Relaxed structures from a DFT study of Mn at the coincidence interface of Mo(110) with O-terminated α-quartz SiO2(0001)

They can include metastable forms and reference structures, such as a clean host or a free molecule. Learned potentials proposed many of the starting structures, and made any amorphous part.

A periodic cell (MnMo101O72Si30, net moment 3.7 μB), relaxed in r2SCAN with the first 35 atoms held:
204
Lattice="-5.4572 7.7176 0 -11.8239 -5.1451 0 0.0711 -0.8247 23.7967" pbc="T T T"
Mo -11.497 -1.322 0.016
Mo -6.066 6.372 0.036
Mo -10.755 -3.882 0.142
Mo -14.227 -1.244 0.085
Mo -3.311 -1.147 0.101
Mo -9.755 1.146 0.109
Mo -10.728 4.047 0.104
Mo -8.928 -1.288 0.152
Mo -15.163 1.236 0.177
Mo -4.249 1.394 0.173
Mo -5.194 3.97 0.153
Si -12.531 -2.792 21.05
Si -7.523 -2.19 21.165
Si -2.848 -1.933 21.163
Si -14.877 1.474 21.179
Si -10.098 1.715 21.177
Si -5.642 1.717 21.191
O -11.284 -2.181 21.86
O -13.486 1.748 22.001
O -7.02 1.66 22.048
O -8.462 -3.113 22.134
O -4.182 -2.129 22.053
O -1.855 1.932 22.136
O -6.837 -1.115 22.19
O -10.925 0.724 22.181
O -9.459 2.805 22.216
O -1.784 -1.354 22.317
O -4.506 1.902 22.337
O -16.039 1.476 22.351
Mo -13.236 3.101 23.634
Mo -7.103 0.399 23.694
Mo -1.542 0.508 23.728
Mo -12.432 0.595 23.664
Mo -7.851 2.904 23.659
Mo -5.852 -2.061 23.792
Mo -11.584 2.622 2.143
Mo -11.581 -5.106 2.207
Mo -9.722 -2.566 2.225
Mo -13.321 0.016 2.228
Mo -10.665 0.046 2.243
Mo -7.889 -0.004 2.248
Mo -5.203 0.037 2.208
Mo -14.247 2.587 2.199
Mo -8.794 2.592 2.156
Mo -6.121 2.616 2.204
Mo -3.34 2.595 2.225
Mo -9.714 5.158 2.215
Mo -7.019 5.18 2.21
Mo -12.468 -2.542 2.252
Mo -7.018 -2.51 2.251
Mo -2.427 0.028 2.281
Mo -4.252 5.175 2.263
Mo -9.74 1.323 4.44
Mo -10.621 3.878 4.436
Mo -7.913 3.882 4.447
Mo -10.627 -3.838 4.47
Mo -14.27 -1.252 4.478
Mo -11.54 -1.275 4.475
Mo -6.08 -1.273 4.451
Mo -3.367 -1.256 4.464
Mo -8.829 -1.244 4.463
Mo -15.182 1.319 4.456
Mo -12.448 1.319 4.46
Mo -7.005 1.314 4.45
Mo -4.276 1.313 4.469
Mo -1.544 1.314 4.461
Mo -13.351 3.882 4.453
Mo -5.185 3.877 4.465
Mo -6.083 6.444 4.474
Mo -11.538 -5.106 6.677
Mo -9.718 -2.552 6.688
Mo -12.45 -2.542 6.673
Mo -6.998 -2.547 6.678
Mo -13.366 0.019 6.674
Mo -10.636 0.034 6.688
Mo -7.907 0.02 6.672
Mo -5.178 0.033 6.681
Mo -2.441 0.021 6.685
Mo -14.274 2.597 6.688
Mo -11.549 2.601 6.694
Mo -8.817 2.608 6.684
Mo -6.093 2.603 6.686
Mo -3.361 2.602 6.686
Mo -9.727 5.162 6.689
Mo -6.996 5.173 6.69
Mo -4.263 5.17 6.696
Mo -10.614 -3.812 8.919
Mo -14.29 -1.273 8.93
Mo -6.072 -1.284 8.91
Mo -3.373 -1.27 8.92
Mo -11.535 -1.228 8.922
Mo -8.854 -1.233 8.917
Mo -15.178 1.313 8.913
Mo -12.453 1.313 8.89
Mo -9.71 1.322 8.927
Mo -7.018 1.333 8.902
Mo -4.227 1.282 8.899
Mo -1.549 1.294 8.915
Mo -10.624 3.874 8.946
Mo -5.167 3.892 8.946
Mo -6.085 6.461 8.885
Mo -13.375 3.886 8.961
Mo -7.924 3.899 8.952
Mo -11.536 2.473 10.944
Mo -7.003 5.32 10.942
Mn -12.46 -2.533 10.95
Mo -7.892 -0.012 10.971
Mo -5.193 0.049 10.955
Mo -11.474 -5.121 11.054
Mo -7.1 -2.382 11.112
Mo -13.418 0.074 11.091
Mo -5.988 2.429 11.053
Mo -4.297 5.175 11.143
Mo -2.261 0.124 11.212
Mo -14.238 2.611 11.151
Mo -3.503 2.565 11.239
Mo -9.604 -2.5 11.255
Mo -10.823 -0.063 11.262
Mo -8.804 2.756 11.252
Mo -9.77 4.994 11.261
O -4.058 -0.82 12.488
O -10.161 -4.141 12.574
O -14.732 -0.924 12.568
O -8.991 0.808 12.556
O -12.708 2.79 12.678
O -7.212 2.844 12.723
O -5.82 5.059 12.681
O -5.856 -2.761 12.815
O -10.186 -1.374 12.927
O -0.612 0.057 12.896
O -2.962 1.392 12.883
O -12.485 0.128 12.959
Si -3.681 0.2 13.721
Si -11.918 3.744 13.729
Si -6.479 3.958 13.664
Si -11.143 -4.747 13.801
Si -13.589 -0.724 13.777
Si -9.312 -0.27 13.757
O -12.971 -2.124 14.255
O -15.719 1.741 14.342
O -7.999 -0.892 14.469
O -10.741 2.954 14.52
O -5.305 3.232 14.5
O -4.945 0.655 14.611
O -2.648 -0.534 14.707
O -7.52 4.613 14.699
O -7.524 -3.44 14.827
O -10.187 0.416 14.916
O -14.221 -0.131 15.134
O -11.498 -3.94 15.155
Si -5.409 1.945 15.466
Si -7.797 -2.048 15.596
Si -10.531 1.808 15.646
Si -8.078 5.832 15.579
Si -12.499 -2.769 15.655
Si -15.231 0.999 15.683
O -4.102 -2.303 16.037
O -6.914 1.717 15.976
O -4.694 5.515 16.424
O -9.125 -2.183 16.473
O -11.877 1.591 16.481
O -1.931 1.861 16.531
O -11.687 -1.757 16.619
O -6.573 -1.717 16.577
O -14.44 1.933 16.74
O -9.352 2.2 16.675
O -4.502 2.244 16.748
O -7.186 6.148 16.879
Si -5.131 -1.972 17.228
Si -7.878 1.911 17.254
Si -10.337 -1.91 17.494
Si -3.111 2.34 17.535
Si -5.724 6.067 17.541
Si -13.044 1.822 17.555
O -11.588 -5.365 18.049
O -4.694 -0.608 17.96
O -14.741 -1.3 18.081
O -7.794 0.566 18.152
O -7.444 3.17 18.168
O -10.558 4.518 18.278
O -10.105 -0.56 18.356
O -12.792 3.198 18.369
O -10.416 -3.129 18.53
O -13.064 0.599 18.607
O -3.218 1.378 18.822
O -5.798 5.106 18.822
Si -10.957 -4.463 19.221
Si -8.781 -0.168 19.207
Si -13.912 -0.594 19.278
Si -4.068 0.085 19.266
Si -11.526 3.673 19.262
Si -6.692 3.902 19.392
O -12.975 -1.704 19.947
O -8.193 -1.515 19.861
O -10.848 2.367 19.908
O -2.998 -0.87 19.982
O -15.195 2.562 20.029
O -5.658 2.943 20.155
O -12.133 -4.151 20.273
O -5.276 0.42 20.294
O -14.856 0.03 20.438
O -8.989 0.817 20.445
O -6.402 -3.137 20.529
O -7.766 4.426 20.481

A periodic cell (MnMo100O72Si30, net moment 2.8 μB), relaxed in r2SCAN with the first 35 atoms held:
203
Lattice="-5.4572 7.7176 0 -11.8239 -5.1451 0 0.0711 -0.8247 23.7967" pbc="T T T"
Mo -11.497 -1.322 0.016
Mo -6.066 6.372 0.036
Mo -10.755 -3.882 0.142
Mo -14.227 -1.244 0.085
Mo -3.311 -1.147 0.101
Mo -9.755 1.146 0.109
Mo -10.728 4.047 0.104
Mo -8.928 -1.288 0.152
Mo -15.163 1.236 0.177
Mo -4.249 1.394 0.173
Mo -5.194 3.97 0.153
Si -12.531 -2.792 21.05
Si -7.523 -2.19 21.165
Si -2.848 -1.933 21.163
Si -14.877 1.474 21.179
Si -10.098 1.715 21.177
Si -5.642 1.717 21.191
O -11.284 -2.181 21.86
O -13.486 1.748 22.001
O -7.02 1.66 22.048
O -8.462 -3.113 22.134
O -4.182 -2.129 22.053
O -1.855 1.932 22.136
O -6.837 -1.115 22.19
O -10.925 0.724 22.181
O -9.459 2.805 22.216
O -1.784 -1.354 22.317
O -4.506 1.902 22.337
O -16.039 1.476 22.351
Mo -13.236 3.101 23.634
Mo -7.103 0.399 23.694
Mo -1.542 0.508 23.728
Mo -12.432 0.595 23.664
Mo -7.851 2.904 23.659
Mo -5.852 -2.061 23.792
Mo -11.586 2.621 2.146
Mo -11.58 -5.103 2.212
Mo -9.723 -2.565 2.227
Mo -13.321 0.014 2.231
Mo -10.666 0.045 2.246
Mo -7.89 -0.005 2.25
Mo -5.203 0.038 2.21
Mo -14.249 2.584 2.199
Mo -8.794 2.592 2.159
Mo -6.121 2.618 2.206
Mo -3.337 2.594 2.225
Mo -9.715 5.157 2.218
Mo -7.019 5.184 2.211
Mo -12.469 -2.542 2.256
Mo -7.02 -2.511 2.252
Mo -2.428 0.029 2.284
Mo -4.253 5.173 2.266
Mo -9.741 1.321 4.44
Mo -10.622 3.879 4.436
Mo -10.631 -3.842 4.468
Mo -14.268 -1.254 4.483
Mo -11.539 -1.279 4.482
Mo -6.08 -1.271 4.452
Mo -3.368 -1.255 4.467
Mo -8.834 -1.244 4.47
Mo -15.181 1.319 4.461
Mo -12.447 1.318 4.462
Mo -7.007 1.312 4.457
Mo -4.274 1.314 4.475
Mo -1.543 1.314 4.467
Mo -13.356 3.887 4.458
Mo -7.916 3.88 4.455
Mo -5.184 3.878 4.461
Mo -6.088 6.443 4.476
Mo -11.542 -5.099 6.686
Mo -6.997 -2.551 6.673
Mo -12.45 -2.544 6.699
Mo -9.725 -2.544 6.707
Mo -13.358 0.01 6.684
Mo -10.645 0.03 6.699
Mo -7.908 0.019 6.671
Mo -5.179 0.031 6.682
Mo -2.437 0.029 6.697
Mo -14.279 2.598 6.684
Mo -11.548 2.597 6.689
Mo -8.823 2.606 6.679
Mo -6.094 2.603 6.688
Mo -3.358 2.603 6.694
Mo -9.739 5.172 6.701
Mo -6.996 5.175 6.688
Mo -4.267 5.165 6.694
Mo -10.617 -3.815 8.929
Mo -14.282 -1.274 8.941
Mo -6.122 -1.268 8.947
Mo -3.376 -1.261 8.925
Mo -8.866 -1.244 8.905
Mo -15.177 1.308 8.897
Mo -12.456 1.312 8.876
Mo -9.702 1.301 8.935
Mo -7.008 1.346 8.878
Mo -4.211 1.282 8.891
Mo -13.37 3.863 8.937
Mo -10.625 3.874 8.938
Mo -5.176 3.902 8.945
Mo -6.091 6.462 8.878
Mo -11.556 -1.254 9.024
Mo -1.512 1.328 8.999
Mo -7.934 3.898 8.951
Mo -5.155 0.043 10.922
Mo -11.477 -5.122 11.025
Mn -7.905 0.038 11.011
Mo -5.975 2.417 11.025
Mo -11.541 2.475 10.956
Mo -7.016 5.331 10.952
Mo -7.105 -2.471 11.064
Mo -13.415 0.076 11.051
Mo -14.24 2.576 11.141
Mo -4.306 5.197 11.125
Mo -9.535 -2.472 11.198
Mo -10.818 -0.008 11.203
Mo -2.264 0.077 11.175
Mo -3.528 2.537 11.205
Mo -8.836 2.743 11.245
Mo -9.788 4.953 11.278
O -10.194 -4.108 12.508
O -14.706 -0.963 12.494
O -4.11 -0.852 12.501
O -8.865 0.831 12.539
O -12.729 2.709 12.714
O -7.187 2.874 12.671
O -5.805 5.087 12.682
O -5.912 -2.795 12.804
O -10.118 -1.337 12.83
O -0.631 0.13 12.832
O -2.972 1.367 12.829
O -12.433 -0.024 12.861
Si -6.466 3.968 13.645
Si -13.582 -0.772 13.721
Si -9.257 -0.248 13.703
Si -3.683 0.187 13.695
Si -11.958 3.713 13.733
Si -11.162 -4.699 13.755
O -13.053 -2.164 14.295
O -15.749 1.777 14.292
O -7.984 -0.904 14.455
O -10.759 2.97 14.536
O -5.3 3.23 14.479
O -4.931 0.658 14.598
O -2.633 -0.535 14.676
O -7.52 4.607 14.676
O -7.571 -3.458 14.82
O -10.175 0.426 14.841
O -14.194 -0.062 15.026
O -11.49 -3.916 15.129
Si -5.391 1.947 15.454
Si -7.8 -2.056 15.586
Si -15.215 1.035 15.616
Si -10.522 1.791 15.622
Si -8.059 5.836 15.559
Si -12.505 -2.778 15.674
O -4.076 -2.294 16.039
O -6.889 1.713 15.98
O -4.651 5.525 16.386
O -9.12 -2.155 16.48
O -11.853 1.544 16.474
O -11.686 -1.744 16.608
O -6.559 -1.749 16.553
O -1.892 1.819 16.593
O -9.337 2.176 16.646
O -14.412 1.952 16.681
O -4.467 2.25 16.72
O -7.146 6.153 16.842
Si -5.12 -1.981 17.22
Si -7.87 1.895 17.246
Si -10.34 -1.901 17.492
Si -13.034 1.816 17.524
Si -3.1 2.328 17.548
Si -5.687 6.055 17.511
O -4.708 -0.612 17.961
O -11.558 -5.387 18.05
O -14.732 -1.308 18.077
O -7.795 0.547 18.141
O -7.455 3.151 18.172
O -12.775 3.194 18.336
O -10.542 4.51 18.273
O -10.118 -0.557 18.367
O -10.421 -3.131 18.515
O -13.083 0.608 18.591
O -3.248 1.381 18.84
O -5.779 5.073 18.776
Si -10.952 -4.464 19.218
Si -8.786 -0.168 19.207
Si -11.523 3.67 19.249
Si -13.913 -0.591 19.274
Si -4.086 0.078 19.271
Si -6.687 3.895 19.379
O -8.207 -1.513 19.87
O -10.858 2.365 19.912
O -12.974 -1.693 19.954
O -3.008 -0.871 19.982
O -15.19 2.574 20.038
O -5.657 2.94 20.152
O -12.137 -4.146 20.26
O -5.292 0.411 20.301
O -14.862 0.034 20.431
O -8.985 0.829 20.438
O -6.409 -3.132 20.511
O -7.749 4.437 20.471

A periodic cell (MnMo100O72Si30, net moment 3.5 μB), relaxed in r2SCAN with the first 35 atoms held:
203
Lattice="-5.4572 7.7176 0 -11.8239 -5.1451 0 0.0711 -0.8247 23.7967" pbc="T T T"
Mo -11.497 -1.322 0.016
Mo -6.066 6.372 0.036
Mo -10.755 -3.882 0.142
Mo -14.227 -1.244 0.085
Mo -3.311 -1.147 0.101
Mo -9.755 1.146 0.109
Mo -10.728 4.047 0.104
Mo -8.928 -1.288 0.152
Mo -15.163 1.236 0.177
Mo -4.249 1.394 0.173
Mo -5.194 3.97 0.153
Si -12.531 -2.792 21.05
Si -7.523 -2.19 21.165
Si -2.848 -1.933 21.163
Si -14.877 1.474 21.179
Si -10.098 1.715 21.177
Si -5.642 1.717 21.191
O -11.284 -2.181 21.86
O -13.486 1.748 22.001
O -7.02 1.66 22.048
O -8.462 -3.113 22.134
O -4.182 -2.129 22.053
O -1.855 1.932 22.136
O -6.837 -1.115 22.19
O -10.925 0.724 22.181
O -9.459 2.805 22.216
O -1.784 -1.354 22.317
O -4.506 1.902 22.337
O -16.039 1.476 22.351
Mo -13.236 3.101 23.634
Mo -7.103 0.399 23.694
Mo -1.542 0.508 23.728
Mo -12.432 0.595 23.664
Mo -7.851 2.904 23.659
Mo -5.852 -2.061 23.792
Mo -11.591 2.615 2.143
Mo -11.586 -5.108 2.213
Mo -9.729 -2.571 2.227
Mo -7.026 -2.516 2.249
Mo -13.327 0.009 2.232
Mo -10.671 0.039 2.244
Mo -7.895 -0.01 2.249
Mo -5.207 0.033 2.207
Mo -14.254 2.583 2.2
Mo -8.799 2.586 2.151
Mo -6.123 2.613 2.205
Mo -3.341 2.589 2.228
Mo -9.718 5.154 2.214
Mo -7.023 5.178 2.209
Mo -12.472 -2.546 2.253
Mo -2.43 0.025 2.284
Mo -4.257 5.171 2.265
Mo -6.088 -1.283 4.448
Mo -9.75 1.311 4.436
Mo -7.015 1.306 4.447
Mo -10.633 3.866 4.429
Mo -7.923 3.876 4.446
Mo -10.642 -3.844 4.475
Mo -14.275 -1.263 4.486
Mo -11.551 -1.285 4.482
Mo -8.843 -1.254 4.463
Mo -3.374 -1.263 4.462
Mo -15.192 1.307 4.466
Mo -12.461 1.308 4.46
Mo -4.281 1.304 4.471
Mo -1.55 1.303 4.476
Mo -13.367 3.875 4.454
Mo -5.191 3.868 4.461
Mo -6.092 6.437 4.479
Mo -11.556 -5.129 6.697
Mo -12.468 -2.564 6.716
Mo -9.749 -2.569 6.708
Mo -7.011 -2.566 6.661
Mo -13.377 -0.004 6.686
Mo -10.663 0.012 6.697
Mo -7.924 -0.002 6.663
Mo -5.19 0.021 6.674
Mo -2.448 0.017 6.701
Mo -14.298 2.588 6.687
Mo -11.565 2.583 6.682
Mo -8.838 2.589 6.673
Mo -6.106 2.589 6.669
Mo -3.378 2.59 6.692
Mo -9.736 5.154 6.676
Mo -7.007 5.161 6.68
Mo -4.28 5.157 6.703
Mo -6.091 -1.313 8.888
Mo -3.375 -1.324 8.923
Mo -8.861 -1.244 8.903
Mo -15.199 1.293 8.895
Mo -12.482 1.305 8.888
Mo -9.736 1.283 8.907
Mo -7.032 1.323 8.877
Mo -4.243 1.255 8.897
Mo -1.54 1.317 8.934
Mo -13.398 3.859 8.939
Mo -10.647 3.851 8.926
Mo -7.96 3.865 8.934
Mo -5.194 3.897 8.918
Mo -6.131 6.463 8.932
Mo -10.64 -3.831 8.962
Mo -14.299 -1.289 8.955
Mo -11.568 -1.268 9.043
Mo -7.814 0.015 10.986
Mo -5.294 0.001 10.958
Mo -11.528 2.469 10.969
Mo -6.001 2.509 10.977
Mo -6.998 5.134 11.04
Mo -11.477 -5.183 11.056
Mo -7.096 -2.448 11.051
Mn -2.435 0.017 11.139
Mo -13.469 0.085 11.05
Mo -9.56 -2.454 11.225
Mo -10.852 -0.051 11.23
Mo -8.953 2.531 11.169
Mo -3.575 2.521 11.216
Mo -14.272 2.579 11.162
Mo -9.74 5.112 11.198
Mo -4.32 5.189 11.158
O -14.712 -0.974 12.514
O -4.183 -0.861 12.509
O -7.27 3.294 12.466
O -10.081 -4.011 12.556
O -5.907 -2.882 12.739
O -8.661 0.911 12.687
O -12.735 2.654 12.719
O -12.419 -0.079 12.822
O -0.513 0.195 12.847
O -2.978 1.349 12.795
O -5.717 5.235 12.805
O -10.071 -1.261 12.861
Si -13.571 -0.795 13.717
Si -3.653 0.167 13.67
Si -11.964 3.677 13.721
Si -6.428 4.069 13.661
Si -11.058 -4.63 13.772
Si -9.193 -0.207 13.752
O -13.041 -2.179 14.303
O -15.627 1.852 14.298
O -5.343 3.1 14.332
O -7.949 -0.906 14.51
O -10.759 2.969 14.547
O -2.579 -0.588 14.603
O -4.867 0.595 14.648
O -7.573 -3.47 14.798
O -7.437 4.579 14.794
O -10.147 0.44 14.874
O -14.166 -0.063 15.021
O -11.429 -3.886 15.162
Si -5.372 1.909 15.424
Si -7.79 -2.088 15.606
Si -15.173 1.051 15.611
Si -10.498 1.808 15.645
Si -8.027 5.853 15.581
Si -12.481 -2.774 15.686
O -4.048 -2.278 16.047
O -6.855 1.68 15.988
O -4.656 5.561 16.332
O -9.115 -2.185 16.495
O -11.817 1.554 16.512
O -6.547 -1.812 16.577
O -11.681 -1.724 16.62
O -1.869 1.814 16.601
O -9.299 2.204 16.646
O -4.433 2.333 16.646
O -14.384 1.929 16.714
O -7.138 6.225 16.866
Si -5.099 -1.995 17.23
Si -7.838 1.895 17.247
Si -10.334 -1.893 17.499
Si -3.093 2.35 17.523
Si -5.663 6.077 17.496
Si -13.006 1.817 17.554
O -4.714 -0.614 17.963
O -11.512 -5.381 18.051
O -14.71 -1.29 18.063
O -7.777 0.552 18.149
O -7.415 3.153 18.163
O -12.762 3.209 18.346
O -10.503 4.501 18.289
O -10.101 -0.541 18.357
O -10.426 -3.106 18.541
O -13.052 0.615 18.627
O -5.747 5.073 18.746
O -3.284 1.399 18.808
Si -10.94 -4.452 19.228
Si -8.774 -0.162 19.208
Si -13.905 -0.585 19.276
Si -4.091 0.086 19.267
Si -11.507 3.678 19.257
Si -6.66 3.908 19.37
O -8.205 -1.512 19.871
O -10.858 2.365 19.916
O -12.981 -1.698 19.957
O -3.012 -0.85 19.995
O -15.179 2.589 20.051
O -5.646 2.954 20.165
O -12.138 -4.149 20.261
O -5.3 0.416 20.293
O -14.868 0.038 20.424
O -8.981 0.832 20.44
O -7.736 4.456 20.447
O -6.398 -3.121 20.513

A periodic cell (MnMo100O72Si30, net moment 3 μB), relaxed in r2SCAN with the first 35 atoms held:
203
Lattice="-5.4572 7.7176 0 -11.8239 -5.1451 0 0.0711 -0.8247 23.7967" pbc="T T T"
Mo -11.497 -1.322 0.016
Mo -6.066 6.372 0.036
Mo -10.755 -3.882 0.142
Mo -14.227 -1.244 0.085
Mo -3.311 -1.147 0.101
Mo -9.755 1.146 0.109
Mo -10.728 4.047 0.104
Mo -8.928 -1.288 0.152
Mo -15.163 1.236 0.177
Mo -4.249 1.394 0.173
Mo -5.194 3.97 0.153
Si -12.531 -2.792 21.05
Si -7.523 -2.19 21.165
Si -2.848 -1.933 21.163
Si -14.877 1.474 21.179
Si -10.098 1.715 21.177
Si -5.642 1.717 21.191
O -11.284 -2.181 21.86
O -13.486 1.748 22.001
O -7.02 1.66 22.048
O -8.462 -3.113 22.134
O -4.182 -2.129 22.053
O -1.855 1.932 22.136
O -6.837 -1.115 22.19
O -10.925 0.724 22.181
O -9.459 2.805 22.216
O -1.784 -1.354 22.317
O -4.506 1.902 22.337
O -16.039 1.476 22.351
Mo -13.236 3.101 23.634
Mo -7.103 0.399 23.694
Mo -1.542 0.508 23.728
Mo -12.432 0.595 23.664
Mo -7.851 2.904 23.659
Mo -5.852 -2.061 23.792
Mo -11.586 2.62 2.146
Mo -11.58 -5.103 2.211
Mo -9.723 -2.566 2.227
Mo -13.322 0.015 2.23
Mo -10.666 0.045 2.245
Mo -5.201 0.038 2.209
Mo -14.248 2.587 2.198
Mo -8.793 2.594 2.154
Mo -6.119 2.618 2.205
Mo -3.337 2.594 2.227
Mo -9.714 5.158 2.215
Mo -7.017 5.185 2.21
Mo -12.467 -2.541 2.257
Mo -7.019 -2.51 2.251
Mo -7.891 -0.003 2.25
Mo -2.426 0.03 2.281
Mo -4.252 5.175 2.264
Mo -6.078 -1.273 4.45
Mo -9.742 1.319 4.444
Mo -10.621 3.877 4.437
Mo -7.916 3.88 4.448
Mo -10.629 -3.837 4.474
Mo -14.267 -1.253 4.482
Mo -11.543 -1.278 4.479
Mo -3.365 -1.254 4.464
Mo -8.83 -1.247 4.464
Mo -15.179 1.317 4.464
Mo -12.45 1.32 4.458
Mo -7.008 1.312 4.452
Mo -4.27 1.314 4.472
Mo -1.544 1.315 4.463
Mo -13.359 3.886 4.459
Mo -5.183 3.876 4.463
Mo -6.086 6.447 4.476
Mo -11.542 -5.096 6.685
Mo -6.996 -2.555 6.67
Mo -12.448 -2.54 6.702
Mo -9.735 -2.535 6.719
Mo -13.346 0.009 6.695
Mo -10.639 0.034 6.681
Mo -7.903 0.016 6.669
Mo -5.179 0.033 6.68
Mo -2.433 0.032 6.696
Mo -14.276 2.596 6.68
Mo -11.549 2.601 6.686
Mo -8.818 2.607 6.682
Mo -6.091 2.606 6.678
Mo -3.357 2.603 6.695
Mo -9.728 5.166 6.685
Mo -6.992 5.175 6.684
Mo -4.266 5.175 6.687
Mo -10.595 -3.838 8.921
Mo -14.32 -1.268 8.917
Mo -6.075 -1.286 8.902
Mo -3.358 -1.255 8.914
Mo -8.84 -1.244 8.904
Mo -15.179 1.316 8.893
Mo -12.46 1.314 8.878
Mo -9.73 1.285 8.907
Mo -7.013 1.34 8.894
Mo -4.222 1.279 8.894
Mo -13.363 3.872 8.948
Mo -10.619 3.869 8.943
Mo -7.928 3.894 8.943
Mo -5.172 3.905 8.937
Mo -6.084 6.466 8.87
Mo -1.5 1.355 9.007
Mn -11.585 -1.281 9.065
Mo -5.199 0.034 10.942
Mo -6.999 5.327 10.939
Mo -11.479 -5.115 11.017
Mo -7.889 0.001 10.955
Mo -13.401 0.06 11.019
Mo -5.971 2.44 11.04
Mo -11.516 2.451 10.962
Mo -7.118 -2.399 11.1
Mo -14.222 2.584 11.149
Mo -4.294 5.206 11.123
Mo -9.561 -2.491 11.217
Mo -10.777 0.049 11.227
Mo -2.26 0.086 11.166
Mo -3.524 2.544 11.201
Mo -8.79 2.772 11.262
Mo -9.769 4.971 11.261
O -10.197 -4.123 12.51
O -14.704 -0.963 12.491
O -4.112 -0.838 12.495
O -8.924 0.81 12.578
O -12.715 2.708 12.705
O -7.186 2.86 12.711
O -5.801 5.079 12.676
O -5.89 -2.811 12.792
O -12.429 -0.024 12.839
O -0.638 0.125 12.826
O -2.966 1.376 12.822
O -10.148 -1.381 12.87
Si -13.576 -0.763 13.71
Si -9.299 -0.29 13.739
Si -3.682 0.2 13.689
Si -11.938 3.703 13.728
Si -6.46 3.975 13.656
Si -11.173 -4.706 13.754
O -13.051 -2.152 14.293
O -15.763 1.77 14.294
O -7.999 -0.915 14.475
O -10.744 2.945 14.525
O -5.291 3.25 14.497
O -4.933 0.674 14.587
O -2.64 -0.522 14.677
O -7.512 4.624 14.681
O -7.544 -3.466 14.819
O -10.202 0.394 14.882
O -14.183 -0.047 15.017
O -11.499 -3.919 15.125
Si -5.389 1.955 15.455
Si -7.796 -2.073 15.595
Si -15.214 1.035 15.616
Si -10.523 1.783 15.633
Si -8.059 5.85 15.562
Si -12.505 -2.773 15.67
O -4.073 -2.291 16.042
O -6.887 1.718 15.978
O -4.646 5.522 16.392
O -9.116 -2.196 16.488
O -11.856 1.568 16.488
O -6.558 -1.751 16.562
O -11.678 -1.748 16.606
O -1.892 1.826 16.59
O -9.333 2.17 16.648
O -14.416 1.958 16.682
O -4.466 2.241 16.726
O -7.143 6.167 16.843
Si -5.118 -1.983 17.224
Si -7.865 1.897 17.247
Si -10.335 -1.908 17.492
Si -13.043 1.826 17.532
Si -3.098 2.328 17.55
Si -5.685 6.059 17.512
O -11.553 -5.383 18.049
O -4.705 -0.615 17.965
O -14.733 -1.308 18.079
O -7.783 0.552 18.145
O -7.453 3.157 18.169
O -12.787 3.201 18.349
O -10.543 4.504 18.273
O -10.104 -0.556 18.351
O -10.429 -3.122 18.532
O -13.088 0.612 18.593
O -3.243 1.38 18.841
O -5.782 5.079 18.779
Si -10.954 -4.463 19.222
Si -8.779 -0.167 19.203
Si -13.914 -0.59 19.275
Si -4.083 0.079 19.273
Si -11.526 3.67 19.253
Si -6.686 3.898 19.379
O -8.205 -1.513 19.869
O -10.863 2.364 19.915
O -12.973 -1.693 19.954
O -3.005 -0.871 19.983
O -15.191 2.574 20.04
O -5.658 2.94 20.151
O -12.14 -4.15 20.265
O -5.289 0.411 20.302
O -14.863 0.033 20.433
O -8.987 0.829 20.434
O -6.404 -3.129 20.514
O -7.751 4.436 20.471
